Relaxed structures: Y3GaN

In Y3GaN, one Ga atom in 7 was replaced by Al or Si. All runs used one cell of 35 atoms, in which the atoms and the lattice relaxed.

Y3GaN (R-3m), relaxed in r2SCAN:
{"group": "R-3m", "cell": {"a": 6.699, "c": 8.203}, "sites": [["Ga", "3a", 0, 0, 0], ["N", "3b", 0, 0, 0.5], ["Y", "9e", 0, 0.5, 0]]}

Y3GaN (started in R-3m), relaxed in PBEsol:
{"group": "Pm-3m", "cell": {"a": 4.693}, "sites": [["Ga", "1a", 0, 0, 0], ["N", "1b", 0.5, 0.5, 0.5], ["Y", "3c", 0, 0.5, 0.5]]}

Y3GaN (R-3m), relaxed in r2SCAN+rVV10:
{"group": "R-3m", "cell": {"a": 6.68, "c": 8.178}, "sites": [["Ga", "3a", 0, 0, 0], ["N", "3b", 0, 0, 0.5], ["Y", "9e", 0, 0.5, 0]]}

Y3GaN (R-3m), relaxed in HSE06:
{"group": "R-3m", "cell": {"a": 6.692, "c": 8.193}, "sites": [["Ga", "3a", 0, 0, 0], ["N", "3b", 0, 0, 0.5], ["Y", "9e", 0, 0.5, 0]]}

Al substituting for Ga in Y3GaN (R-3m), 1 in 7, relaxed in r2SCAN:
{"group": "R-3", "cell": {"a": 17.743, "c": 8.211}, "sites": [["Al", "3a", 0, 0, 0], ["Ga", "18f", 0.0476, 0.2382, 0.6666], ["N", "3b", 0, 0, 0.5], ["N", "18f", 0.0477, 0.2383, 0.1668], ["Y", "9e", 0, 0.5, 0], ["Y", "18f", 0.0238, 0.1192, 0.3335], ["Y", "18f", 0.0239, 0.6193, 0.333], ["Y", "18f", 0.0716, 0.8569, 0]]}

Al substituting for Ga in Y3GaN (R-3m), 1 in 7, relaxed in PBEsol:
{"group": "R-3", "cell": {"a": 17.579, "c": 8.136}, "sites": [["Al", "3a", 0, 0, 0], ["Ga", "18f", 0.0476, 0.2382, 0.6667], ["N", "3b", 0, 0, 0.5], ["N", "18f", 0.0477, 0.2383, 0.1668], ["Y", "9e", 0, 0.5, 0], ["Y", "18f", 0.0239, 0.1193, 0.3338], ["Y", "18f", 0.0239, 0.6193, 0.3329], ["Y", "18f", 0.0716, 0.8568, 0.9999]]}

Al substituting for Ga in Y3GaN (R-3m), 1 in 7, relaxed in r2SCAN+rVV10:
{"group": "R-3", "cell": {"a": 17.691, "c": 8.187}, "sites": [["Al", "3a", 0, 0, 0], ["Ga", "18f", 0.0476, 0.2382, 0.6666], ["N", "3b", 0, 0, 0.5], ["N", "18f", 0.0477, 0.2383, 0.1668], ["Y", "9e", 0, 0.5, 0], ["Y", "18f", 0.0238, 0.1192, 0.3336], ["Y", "18f", 0.0239, 0.6193, 0.333], ["Y", "18f", 0.0716, 0.8569, 0.9999]]}

Al substituting for Ga in Y3GaN (R-3m), 1 in 7, relaxed in HSE06:
{"group": "R-3", "cell": {"a": 17.721, "c": 8.201}, "sites": [["Al", "3a", 0, 0, 0], ["Ga", "18f", 0.0476, 0.2382, 0.6666], ["N", "3b", 0, 0, 0.5], ["N", "18f", 0.0477, 0.2383, 0.1668], ["Y", "9e", 0, 0.5, 0], ["Y", "18f", 0.0238, 0.1192, 0.3335], ["Y", "18f", 0.0238, 0.6192, 0.333], ["Y", "18f", 0.0716, 0.8569, 0]]}

Si substituting for Ga in Y3GaN (R-3m), 1 in 7, relaxed in r2SCAN:
{"group": "R-3", "cell": {"a": 17.696, "c": 8.19}, "sites": [["Ga", "18f", 0.0476, 0.2381, 0.6666], ["N", "3b", 0, 0, 0.5], ["N", "18f", 0.0476, 0.2379, 0.1666], ["Si", "3a", 0, 0, 0], ["Y", "9e", 0, 0.5, 0], ["Y", "18f", 0.0236, 0.1187, 0.3327], ["Y", "18f", 0.0237, 0.6189, 0.3337], ["Y", "18f", 0.0711, 0.8575, 0.0003]]}

Si substituting for Ga in Y3GaN (R-3m), 1 in 7, relaxed in PBEsol:
{"group": "R-3", "cell": {"a": 17.531, "c": 8.114}, "sites": [["Ga", "18f", 0.0476, 0.2381, 0.6666], ["N", "3b", 0, 0, 0.5], ["N", "18f", 0.0476, 0.238, 0.1667], ["Si", "3a", 0, 0, 0], ["Y", "9e", 0, 0.5, 0], ["Y", "18f", 0.0236, 0.1186, 0.3324], ["Y", "18f", 0.0237, 0.6189, 0.3339], ["Y", "18f", 0.071, 0.8577, 0.0004]]}

Si substituting for Ga in Y3GaN (R-3m), 1 in 7, relaxed in r2SCAN+rVV10:
{"group": "R-3", "cell": {"a": 17.644, "c": 8.165}, "sites": [["Ga", "18f", 0.0477, 0.2381, 0.6666], ["N", "3b", 0, 0, 0.5], ["N", "18f", 0.0476, 0.2379, 0.1666], ["Si", "3a", 0, 0, 0], ["Y", "9e", 0, 0.5, 0], ["Y", "18f", 0.0236, 0.1187, 0.3327], ["Y", "18f", 0.0237, 0.6189, 0.3337], ["Y", "18f", 0.0711, 0.8575, 0.0003]]}

Si substituting for Ga in Y3GaN (R-3m), 1 in 7, relaxed in HSE06:
{"group": "R-3", "cell": {"a": 17.671, "c": 8.178}, "sites": [["Ga", "18f", 0.0476, 0.2381, 0.6666], ["N", "3b", 0, 0, 0.5], ["N", "18f", 0.0476, 0.2379, 0.1666], ["Si", "3a", 0, 0, 0], ["Y", "9e", 0, 0.5, 0], ["Y", "18f", 0.0236, 0.1186, 0.3325], ["Y", "18f", 0.0237, 0.6189, 0.3338], ["Y", "18f", 0.071, 0.8576, 0.0004]]}
